Relaxed structures from a DFT study of Ga on Si's site at the Frank partial of interstitial type in Si (Fd-3m)

They can include metastable forms and reference structures, such as a clean host or a free molecule. Learned potentials proposed many of the starting structures, and made any amorphous part.

The defect in the dipole's cell (GaSi623, charge -1), relaxed in r2SCAN:
624
Lattice="20.0514 -20.3168 -0.0005 20.2121 20.3168 -0.0013 0 0 15.3992" pbc="T T T"
Si 25.354 -12.39 0.02
Si 18.642 -9.755 0.018
Si 14.113 -9.168 0.003
Si 20.894 -9.012 0.039
Si 14.132 -6.774 0.042
Si 25.558 6.785 0.041
Si 18.796 9.021 0.038
Si 25.572 9.177 0.002
Si 21.044 9.77 0.017
Si 14.335 12.402 0.02
Si 25.369 -10.046 0.059
Si 27.655 -9.517 0.103
Si 27.651 -7.134 0.119
Si 20.917 -6.66 0.079
Si 29.915 -6.552 0.131
Si 23.197 -5.972 0.1
Si 16.367 -5.899 0.068
Si 23.24 -3.596 0.14
Si 16.377 -3.517 0.118
Si 11.797 -2.811 0.12
Si 18.657 -2.739 0.129
Si 21.032 2.749 0.128
Si 27.895 2.825 0.119
Si 23.31 3.53 0.117
Si 16.448 3.606 0.14
Si 23.324 5.91 0.066
Si 16.492 5.982 0.099
Si 9.775 6.564 0.131
Si 18.771 6.67 0.078
Si 12.039 7.147 0.119
Si 12.039 9.529 0.102
Si 14.322 10.059 0.058
Si 29.935 -4.155 0.176
Si 25.527 -2.885 0.167
Si 18.706 -0.367 0.192
Si 20.982 0.377 0.192
Si 14.161 2.901 0.167
Si 9.757 4.167 0.176
Si 25.518 -0.463 0.279
Si 14.17 0.482 0.279
Si 11.912 -0.292 0.425
Si 27.778 0.307 0.424
Si 8.303 -1.34 1.473
Si 31.392 1.352 1.471
Si 6.015 -1.136 1.598
Si 33.68 1.149 1.596
Si 19.749 -19.149 1.747
Si 35.847 -1.945 1.736
Si 33.738 -1.113 1.653
Si 5.955 1.125 1.655
Si 3.846 1.957 1.738
Si 37.816 1.982 1.731
Si 22.091 18.348 1.731
Si 19.943 19.157 1.747
Si 17.562 -15.993 1.836
Si 6.387 -4.77 1.84
Si 8.504 -3.637 1.84
Si 31.191 3.649 1.837
Si 33.309 4.783 1.839
Si 22.132 16.006 1.834
Si 24.117 -16.059 1.869
Si 19.757 -15.201 1.854
Si 13.082 -13.208 1.867
Si 26.44 -13.249 1.944
Si 19.749 -12.868 1.902
Si 15.265 -12.231 1.889
Si 21.985 -12.142 1.921
Si 15.27 -9.873 1.926
Si 10.797 -9.579 1.887
Si 17.503 -9.022 1.943
Si 10.853 -7.199 1.886
Si 33.33 -4.729 1.896
Si 35.625 -4.244 1.867
Si 6.362 4.742 1.897
Si 28.837 7.208 1.886
Si 22.191 9.03 1.946
Si 28.878 9.587 1.887
Si 24.418 9.886 1.924
Si 17.705 12.155 1.918
Si 24.429 12.244 1.886
Si 19.939 12.883 1.896
Si 26.613 13.22 1.865
Si 13.251 13.262 1.944
Si 19.937 15.214 1.853
Si 28.743 -10.436 2.028
Si 22.003 -9.806 1.967
Si 24.281 -9.182 1.986
Si 30.999 -7.488 2.04
Si 24.303 -6.818 2.023
Si 17.513 -6.658 1.99
Si 26.584 -6.2 2.047
Si 12.975 -6.033 1.97
Si 19.777 -5.885 2.01
Si 12.965 -3.594 2.034
Si 19.809 -3.521 2.05
Si 15.223 -2.727 2.046
Si 24.466 2.747 2.049
Si 19.88 3.529 2.049
Si 26.726 3.607 2.034
Si 19.912 5.893 2.007
Si 26.716 6.045 1.969
Si 13.105 6.212 2.048
Si 22.174 6.668 1.987
Si 15.385 6.829 2.021
Si 8.692 7.5 2.041
Si 15.408 9.192 1.985
Si 17.683 9.82 1.961
Si 10.956 10.449 2.029
Si 26.621 -3.791 2.083
Si 28.9 -3.146 2.136
Si 22.097 -2.789 2.069
Si 22.122 -0.412 2.124
Si 17.567 0.423 2.124
Si 17.592 2.799 2.067
Si 10.79 3.159 2.136
Si 13.068 3.805 2.083
Si 15.299 -0.334 2.174
Si 24.388 0.351 2.177
Si 28.815 -0.707 2.424
Si 10.877 0.721 2.425
Si 8.827 -0.069 3.335
Si 30.865 0.082 3.333
Si 5.039 -1.929 3.545
Si 34.656 1.941 3.543
Si 32.537 -1.585 3.571
Si 2.885 -1.161 3.646
Si 36.811 1.171 3.645
Si 7.155 1.596 3.576
Si 20.763 -18.348 3.675
Si 36.846 -1.142 3.66
Si 2.849 1.152 3.662
Si 18.932 18.354 3.677
Si 20.834 -16.009 3.77
Si 23.047 -15.259 3.796
Si 16.469 -15.225 3.767
Si 16.433 -12.902 3.812
Si 23.073 -12.944 3.846
Si 18.645 -12.092 3.835
Si 11.944 -10.234 3.81
Si 9.707 -6.545 3.803
Si 5.184 -4.218 3.756
Si 9.728 -4.154 3.787
Si 32.247 -3.87 3.817
Si 7.443 3.883 3.819
Si 29.966 4.164 3.785
Si 34.513 4.231 3.754
Si 29.988 6.555 3.8
Si 32.122 7.717 3.795
Si 27.737 10.245 3.816
Si 21.05 12.11 3.825
Si 27.784 12.61 3.794
Si 23.262 12.918 3.807
Si 16.614 12.96 3.84
Si 23.227 15.24 3.765
Si 16.644 15.273 3.795
Si 18.86 16.012 3.773
Si 25.355 -12.389 3.87
Si 25.381 -10.046 3.904
Si 18.632 -9.748 3.868
Si 27.662 -9.517 3.948
Si 14.1 -9.17 3.85
Si 20.89 -9.014 3.899
Si 14.133 -6.774 3.89
Si 20.917 -6.662 3.933
Si 16.364 -5.885 3.915
Si 23.325 5.911 3.916
Si 16.492 5.981 3.95
Si 18.771 6.669 3.928
Si 25.559 6.785 3.891
Si 18.796 9.02 3.889
Si 25.576 9.178 3.852
Si 21.044 9.77 3.867
Si 14.32 10.059 3.908
Si 14.335 12.402 3.87
Si 27.653 -7.134 3.968
Si 29.916 -6.552 3.98
Si 23.196 -5.972 3.952
Si 29.935 -4.154 4.025
Si 23.241 -3.596 3.991
Si 16.375 -3.51 3.96
Si 25.527 -2.885 4.018
Si 11.799 -2.814 3.97
Si 18.657 -2.739 3.979
Si 18.707 -0.367 4.041
Si 20.983 0.377 4.042
Si 21.033 2.749 3.977
Si 27.895 2.826 3.968
Si 14.162 2.897 4.017
Si 23.311 3.531 3.967
Si 16.448 3.605 3.99
Si 9.755 4.168 4.026
Si 9.774 6.565 3.981
Si 12.038 7.147 3.969
Si 12.036 9.529 3.952
Si 25.518 -0.462 4.129
Si 14.172 0.475 4.13
Si 11.913 -0.295 4.274
Si 27.778 0.308 4.274
Si 8.303 -1.341 5.323
Si 31.391 1.352 5.321
Si 6.015 -1.136 5.447
Si 33.678 1.145 5.444
Si 33.737 -1.116 5.501
Si 5.954 1.125 5.505
Si 19.75 -19.147 5.598
Si 35.847 -1.945 5.586
Si 3.845 1.957 5.588
Si 37.815 1.981 5.58
Si 22.09 18.348 5.581
Si 19.944 19.159 5.598
Si 24.115 -16.059 5.719
Si 17.563 -15.994 5.687
Si 19.762 -15.208 5.694
Si 13.087 -13.205 5.716
Si 15.269 -12.225 5.743
Si 10.808 -9.579 5.741
Si 10.856 -7.199 5.737
Si 6.387 -4.77 5.69
Si 33.33 -4.729 5.746
Si 35.625 -4.244 5.717
Si 8.505 -3.637 5.689
Si 31.191 3.65 5.686
Si 6.36 4.742 5.747
Si 33.308 4.784 5.688
Si 28.839 7.209 5.736
Si 28.885 9.588 5.739
Si 24.43 12.244 5.736
Si 19.938 12.884 5.746
Si 26.614 13.22 5.715
Si 19.937 15.215 5.702
Si 22.132 16.007 5.684
Si 26.439 -13.248 5.795
Si 19.747 -12.883 5.757
Si 21.979 -12.135 5.771
Si 15.272 -9.864 5.76
Si 22.022 -9.797 5.821
Si 24.293 -9.183 5.826
Si 17.486 -9.012 5.781
Si 17.506 -6.663 5.823
Si 12.979 -6.036 5.821
Si 26.718 6.046 5.819
Si 22.175 6.668 5.837
Si 22.192 9.03 5.795
Si 15.407 9.192 5.835
Si 17.682 9.82 5.81
Si 24.42 9.886 5.774
Si 17.704 12.155 5.768
Si 13.25 13.262 5.794
Si 28.739 -10.436 5.88
Si 30.998 -7.488 5.89
Si 24.307 -6.817 5.873
Si 26.585 -6.197 5.896
Si 19.774 -5.891 5.864
Si 26.624 -3.789 5.933
Si 12.967 -3.598 5.884
Si 19.809 -3.527 5.899
Si 22.097 -2.788 5.919
Si 15.227 -2.737 5.9
Si 24.467 2.749 5.899
Si 17.592 2.798 5.917
Si 19.88 3.529 5.899
Si 26.727 3.608 5.884
Si 13.068 3.804 5.933
Si 19.913 5.892 5.856
Si 13.105 6.211 5.897
Si 15.385 6.829 5.871
Si 8.691 7.501 5.891
Si 10.953 10.449 5.881
Si 28.902 -3.144 5.985
Si 22.123 -0.412 5.974
Si 15.301 -0.341 6.027
Si 17.568 0.421 5.974
Si 24.389 0.353 6.027
Si 10.79 3.159 5.986
Si 28.816 -0.705 6.274
Si 10.877 0.72 6.274
Si 8.827 -0.069 7.185
Si 30.866 0.083 7.184
Si 5.038 -1.928 7.394
Si 32.538 -1.584 7.423
Si 7.155 1.596 7.425
Si 34.652 1.933 7.392
Si 20.762 -18.342 7.528
Si 2.884 -1.159 7.496
Si 36.846 -1.142 7.51
Si 2.846 1.154 7.513
Si 36.81 1.171 7.494
Si 18.932 18.354 7.527
Si 20.829 -16 7.624
Si 23.045 -15.258 7.646
Si 16.456 -15.233 7.615
Si 5.183 -4.218 7.605
Si 9.729 -4.154 7.637
Si 29.968 4.166 7.635
Si 34.506 4.22 7.603
Si 32.126 7.719 7.644
Si 27.785 12.61 7.644
Si 23.227 15.24 7.614
Si 16.644 15.274 7.645
Si 18.86 16.012 7.623
Si 16.442 -12.917 7.657
Si 23.072 -12.943 7.691
Si 25.353 -12.388 7.72
Si 18.643 -12.111 7.673
Si 11.96 -10.233 7.666
Ga 18.651 -9.745 7.719
Si 14.124 -9.17 7.703
Si 20.921 -9 7.74
Si 14.137 -6.777 7.742
Si 9.708 -6.545 7.652
Si 32.247 -3.87 7.667
Si 7.443 3.883 7.669
Si 29.99 6.557 7.651
Si 25.56 6.785 7.741
Si 18.796 9.02 7.738
Si 25.578 9.178 7.701
Si 21.044 9.77 7.717
Si 27.738 10.245 7.665
Si 21.05 12.111 7.675
Si 14.335 12.402 7.719
Si 23.263 12.918 7.657
Si 16.614 12.96 7.69
Si 25.372 -10.044 7.758
Si 27.656 -9.517 7.802
Si 27.652 -7.133 7.818
Si 20.94 -6.661 7.779
Si 29.915 -6.551 7.831
Si 23.204 -5.955 7.8
Si 16.373 -5.908 7.766
Si 23.252 -3.584 7.84
Si 16.38 -3.527 7.817
Si 11.8 -2.815 7.819
Si 18.658 -2.743 7.828
Si 21.033 2.748 7.827
Si 27.897 2.828 7.818
Si 23.311 3.53 7.817
Si 16.449 3.605 7.839
Si 23.326 5.911 7.766
Si 16.492 5.981 7.799
Si 9.774 6.565 7.831
Si 18.771 6.669 7.778
Si 12.038 7.147 7.819
Si 12.036 9.529 7.802
Si 14.32 10.059 7.758
Si 29.935 -4.154 7.875
Si 25.534 -2.875 7.867
Si 18.708 -0.37 7.891
Si 20.983 0.376 7.891
Si 14.162 2.896 7.867
Si 9.755 4.167 7.876
Si 25.523 -0.456 7.979
Si 14.173 0.475 7.979
Si 11.913 -0.296 8.124
Si 27.782 0.312 8.124
Si 8.303 -1.341 9.172
Si 31.392 1.353 9.171
Si 6.015 -1.136 9.297
Si 33.679 1.145 9.297
Si 19.75 -19.147 9.449
Si 35.847 -1.945 9.436
Si 33.737 -1.116 9.354
Si 5.954 1.125 9.355
Si 3.845 1.957 9.438
Si 37.815 1.981 9.43
Si 22.091 18.348 9.431
Si 19.944 19.159 9.448
Si 17.564 -15.994 9.532
Si 6.387 -4.771 9.539
Si 8.505 -3.637 9.539
Si 31.191 3.65 9.538
Si 33.308 4.784 9.537
Si 22.132 16.007 9.534
Si 24.116 -16.059 9.568
Si 19.762 -15.208 9.562
Si 13.087 -13.205 9.566
Si 26.439 -13.248 9.643
Si 19.747 -12.883 9.584
Si 15.27 -12.224 9.58
Si 21.979 -12.135 9.616
Si 15.273 -9.863 9.639
Si 10.808 -9.579 9.589
Si 10.857 -7.199 9.587
Si 33.33 -4.729 9.596
Si 35.625 -4.245 9.567
Si 6.36 4.743 9.597
Si 28.839 7.209 9.585
Si 22.192 9.03 9.645
Si 28.885 9.588 9.589
Si 24.42 9.886 9.623
Si 17.704 12.155 9.618
Si 24.43 12.244 9.585
Si 19.938 12.883 9.595
Si 26.614 13.22 9.564
Si 13.25 13.262 9.644
Si 19.937 15.215 9.552
Si 28.739 -10.436 9.731
Si 22.023 -9.796 9.652
Si 24.294 -9.182 9.694
Si 17.487 -9.009 9.662
Si 30.998 -7.488 9.74
Si 24.307 -6.816 9.72
Si 17.506 -6.66 9.704
Si 26.586 -6.197 9.748
Si 12.979 -6.036 9.669
Si 19.775 -5.89 9.701
Si 12.967 -3.598 9.735
Si 19.81 -3.526 9.749
Si 15.227 -2.737 9.749
Si 24.467 2.749 9.749
Si 19.88 3.529 9.748
Si 26.727 3.608 9.733
Si 19.913 5.892 9.706
Si 26.718 6.046 9.669
Si 13.105 6.211 9.746
Si 22.175 6.668 9.686
Si 15.385 6.829 9.721
Si 8.691 7.501 9.741
Si 15.407 9.192 9.684
Si 17.682 9.82 9.66
Si 10.953 10.449 9.731
Si 26.624 -3.788 9.782
Si 28.902 -3.144 9.836
Si 22.098 -2.788 9.767
Si 22.123 -0.412 9.824
Si 17.568 0.421 9.823
Si 17.592 2.797 9.767
Si 10.79 3.159 9.835
Si 13.068 3.803 9.782
Si 15.301 -0.341 9.876
Si 24.389 0.353 9.876
Si 28.817 -0.705 10.124
Si 10.877 0.72 10.123
Si 8.827 -0.069 11.034
Si 30.867 0.083 11.034
Si 5.039 -1.929 11.244
Si 34.657 1.941 11.242
Si 32.538 -1.585 11.274
Si 2.885 -1.161 11.346
Si 36.811 1.171 11.344
Si 7.155 1.596 11.275
Si 20.764 -18.349 11.381
Si 36.846 -1.142 11.361
Si 2.849 1.152 11.363
Si 18.932 18.354 11.377
Si 20.835 -16.01 11.478
Si 23.047 -15.259 11.496
Si 16.469 -15.225 11.463
Si 16.433 -12.902 11.503
Si 23.073 -12.944 11.535
Si 18.646 -12.091 11.515
Si 11.945 -10.234 11.522
Si 9.707 -6.545 11.501
Si 5.184 -4.219 11.455
Si 9.728 -4.154 11.487
Si 32.247 -3.87 11.518
Si 7.443 3.883 11.518
Si 29.966 4.165 11.486
Si 34.513 4.231 11.452
Si 29.988 6.555 11.501
Si 32.122 7.718 11.493
Si 27.737 10.245 11.515
Si 21.05 12.11 11.524
Si 27.784 12.61 11.494
Si 23.262 12.918 11.506
Si 16.614 12.96 11.54
Si 23.227 15.24 11.464
Si 16.644 15.273 11.495
Si 18.86 16.012 11.473
Si 25.354 -12.389 11.57
Si 25.381 -10.045 11.612
Si 18.632 -9.747 11.568
Si 14.101 -9.169 11.555
Si 20.89 -9.013 11.58
Si 14.132 -6.774 11.594
Si 20.917 -6.662 11.625
Si 23.196 -5.972 11.648
Si 16.364 -5.885 11.62
Si 23.325 5.911 11.615
Si 16.492 5.981 11.649
Si 18.771 6.669 11.627
Si 25.559 6.785 11.59
Si 18.796 9.02 11.587
Si 25.577 9.178 11.551
Si 21.043 9.77 11.566
Si 14.32 10.059 11.608
Si 14.335 12.402 11.569
Si 27.662 -9.517 11.656
Si 27.653 -7.134 11.669
Si 29.916 -6.551 11.681
Si 29.935 -4.154 11.725
Si 23.241 -3.595 11.689
Si 16.375 -3.511 11.674
Si 25.527 -2.884 11.716
Si 11.799 -2.814 11.669
Si 18.658 -2.739 11.677
Si 18.708 -0.367 11.742
Si 20.983 0.377 11.741
Si 21.033 2.749 11.677
Si 27.895 2.826 11.668
Si 14.162 2.897 11.716
Si 23.311 3.531 11.667
Si 16.449 3.605 11.689
Si 9.755 4.168 11.725
Si 9.774 6.565 11.681
Si 12.038 7.147 11.668
Si 12.036 9.529 11.652
Si 25.519 -0.462 11.828
Si 14.173 0.475 11.828
Si 11.913 -0.295 11.974
Si 27.778 0.308 11.974
Si 8.303 -1.34 13.022
Si 31.393 1.353 13.021
Si 6.015 -1.136 13.147
Si 33.681 1.149 13.145
Si 33.738 -1.113 13.203
Si 5.955 1.125 13.205
Si 19.749 -19.15 13.3
Si 35.847 -1.945 13.286
Si 3.846 1.957 13.288
Si 37.816 1.982 13.279
Si 22.091 18.348 13.281
Si 19.943 19.156 13.299
Si 24.118 -16.059 13.418
Si 17.562 -15.993 13.383
Si 19.757 -15.201 13.402
Si 13.082 -13.207 13.415
Si 19.749 -12.868 13.44
Si 15.266 -12.23 13.434
Si 10.798 -9.579 13.443
Si 10.853 -7.199 13.438
Si 6.387 -4.771 13.389
Si 33.33 -4.729 13.446
Si 35.625 -4.244 13.417
Si 8.504 -3.637 13.388
Si 31.191 3.649 13.387
Si 6.362 4.742 13.447
Si 33.309 4.783 13.387
Si 28.837 7.208 13.435
Si 28.878 9.587 13.441
Si 24.429 12.244 13.435
Si 19.939 12.883 13.445
Si 26.613 13.22 13.414
Si 19.937 15.214 13.402
Si 22.132 16.006 13.384
Si 26.44 -13.249 13.493
Si 21.985 -12.142 13.466
Si 15.27 -9.872 13.473
Si 22.004 -9.805 13.505
Si 24.282 -9.182 13.534
Si 17.503 -9.021 13.5
Si 17.513 -6.657 13.537
Si 12.975 -6.033 13.52
Si 26.716 6.045 13.519
Si 22.174 6.668 13.536
Si 22.191 9.03 13.494
Si 15.408 9.192 13.534
Si 17.683 9.82 13.509
Si 24.418 9.886 13.472
Si 17.704 12.155 13.467
Si 13.251 13.262 13.494
Si 28.742 -10.436 13.583
Si 30.999 -7.488 13.59
Si 24.304 -6.818 13.57
Si 26.584 -6.199 13.596
Si 19.777 -5.885 13.555
Si 26.622 -3.791 13.632
Si 12.965 -3.595 13.585
Si 19.809 -3.521 13.598
Si 22.097 -2.789 13.617
Si 15.223 -2.728 13.602
Si 24.466 2.748 13.599
Si 17.592 2.799 13.617
Si 19.88 3.53 13.598
Si 26.726 3.607 13.583
Si 13.068 3.805 13.631
Si 19.912 5.893 13.556
Si 13.105 6.212 13.596
Si 15.385 6.829 13.57
Si 8.692 7.5 13.591
Si 10.956 10.449 13.582
Si 28.9 -3.146 13.685
Si 22.122 -0.412 13.674
Si 15.299 -0.335 13.729
Si 17.567 0.423 13.674
Si 24.388 0.351 13.726
Si 10.79 3.16 13.685
Si 28.815 -0.707 13.974
Si 10.877 0.721 13.973
Si 8.828 -0.069 14.884
Si 30.866 0.082 14.883
Si 5.038 -1.928 15.094
Si 32.538 -1.584 15.122
Si 7.156 1.596 15.125
Si 34.657 1.941 15.093
Si 20.761 -18.341 15.228
Si 2.884 -1.159 15.196
Si 36.846 -1.142 15.21
Si 2.847 1.155 15.212
Si 36.811 1.172 15.194
Si 18.931 18.352 15.227
Si 20.83 -15.998 15.323
Si 23.047 -15.26 15.346
Si 16.469 -15.226 15.315
Si 5.183 -4.218 15.305
Si 9.726 -4.152 15.337
Si 29.966 4.164 15.335
Si 34.512 4.231 15.303
Si 32.122 7.717 15.344
Si 27.782 12.609 15.344
Si 23.227 15.24 15.314
Si 16.644 15.273 15.345
Si 18.86 16.01 15.323
Si 16.43 -12.904 15.357
Si 23.074 -12.945 15.39
Si 18.645 -12.097 15.375
Si 11.951 -10.235 15.366
Si 9.704 -6.544 15.352
Si 32.247 -3.87 15.367
Si 7.445 3.882 15.368
Si 29.987 6.555 15.35
Si 27.73 10.245 15.365
Si 21.05 12.111 15.374
Si 23.263 12.918 15.356
Si 16.614 12.959 15.39
